Relaxed structures: Im-3m Na(100) on P4/mmm TaRu(101)

3 cells of Na(100) on 4 of TaRu(101), with [01-1] along [010]; the film is strained by +2.8% and +2.5% in the plane and −2.9% along its normal. The learned potential PET-MAD placed the film on the substrate, for up to three pairs of terminations. DFT then relaxed up to 6 Å on each side of the interface, with the rest of the substrate held and the rest of the film rigid, and the same atoms of each slab alone.

The interface (Na18Ru24Ta24), relaxed in r2SCAN+rVV10:
66
Lattice="-6.0837 0 0 -3.0418 -9.0917 0 0 0 38.4" pbc="T T F"
Ta -6.083 -6.053 7.393
Ta -3.041 -6.053 7.393
Ta -6.083 -1.507 7.393
Ta -3.041 -1.507 7.393
Ru -7.602 -8.322 7.604
Ru -4.56 -8.322 7.604
Ru -4.56 -3.776 7.604
Ru -1.518 -3.776 7.604
Ta -6.084 -8.327 9.644
Ta -3.042 -8.327 9.644
Ta -6.084 -3.781 9.644
Ta -3.042 -3.781 9.644
Ru -7.606 -6.051 9.657
Ru -4.564 -6.051 9.657
Ru -4.565 -1.505 9.657
Ru -1.523 -1.505 9.657
Ru -7.605 -8.379 11.923
Ru -4.563 -8.379 11.923
Ta -6.084 -6.106 11.923
Ta -3.042 -6.106 11.923
Ru -4.563 -3.833 11.923
Ru -1.521 -3.833 11.923
Ta -6.084 -1.56 11.923
Ta -3.042 -1.56 11.923
Ru -7.601 -6.158 14.037
Ru -4.559 -6.159 14.031
Ru -4.56 -1.615 14.034
Ru -1.519 -1.612 14.031
Ta -6.085 -8.487 14.261
Ta -3.046 -8.488 14.261
Ta -6.084 -3.943 14.263
Ta -3.044 -3.942 14.263
Ta -6.072 -6.673 16.413
Ta -3.042 -6.672 16.411
Ta -6.085 -2.136 16.411
Ta -3.031 -2.134 16.414
Ru -7.604 -9.001 16.544
Ru -4.56 -9.005 16.572
Ru -4.56 -4.471 16.569
Ru -1.519 -4.441 16.565
Ru -7.61 -6.707 18.51
Ru -4.567 -2.17 18.51
Ru -4.563 -6.72 18.598
Ru -1.522 -2.166 18.597
Ta -6.089 -8.958 18.73
Ta -3.031 -8.959 18.734
Ta -6.077 -4.417 18.755
Ta -3.037 -4.409 18.759
Na -4.388 -1.995 21.246
Na -7.434 -6.823 21.251
Na -4.512 -8.971 21.611
Na -4.409 -5.589 21.659
Na -1.37 -3.239 21.652
Na -7.664 -8.947 23.732
Na -7.6 -5.582 24.816
Na -4.532 -3.144 24.807
Na -4.611 -8.752 25.18
Na -7.612 -8.827 27.224
Na -4.57 -5.796 27.224
Na -1.528 -2.766 27.224
Na -4.582 -8.842 29.244
Na -7.624 -5.811 29.244
Na -4.582 -2.781 29.244
Na -7.623 -8.838 31.273
Na -4.582 -5.807 31.273
Na -1.54 -2.777 31.273

The strained slab of Im-3m Na(100) alone (Na18), relaxed in r2SCAN+rVV10:
18
Lattice="-6.0837 0 0 -3.0418 -9.0917 0 0 0 24" pbc="T T F"
Na -4.565 -8.836 6.939
Na -7.601 -5.816 6.941
Na -4.556 -2.783 6.949
Na -7.613 -8.84 8.997
Na -4.559 -5.81 9
Na -1.518 -2.783 8.996
Na -4.571 -8.838 10.98
Na -7.603 -5.806 10.994
Na -4.564 -2.779 10.983
Na -7.609 -8.834 13.011
Na -4.567 -5.803 13.011
Na -1.525 -2.773 13.011
Na -4.579 -8.849 15.032
Na -7.62 -5.818 15.032
Na -4.579 -2.788 15.032
Na -7.62 -8.845 17.061
Na -4.579 -5.814 17.061
Na -1.537 -2.784 17.061
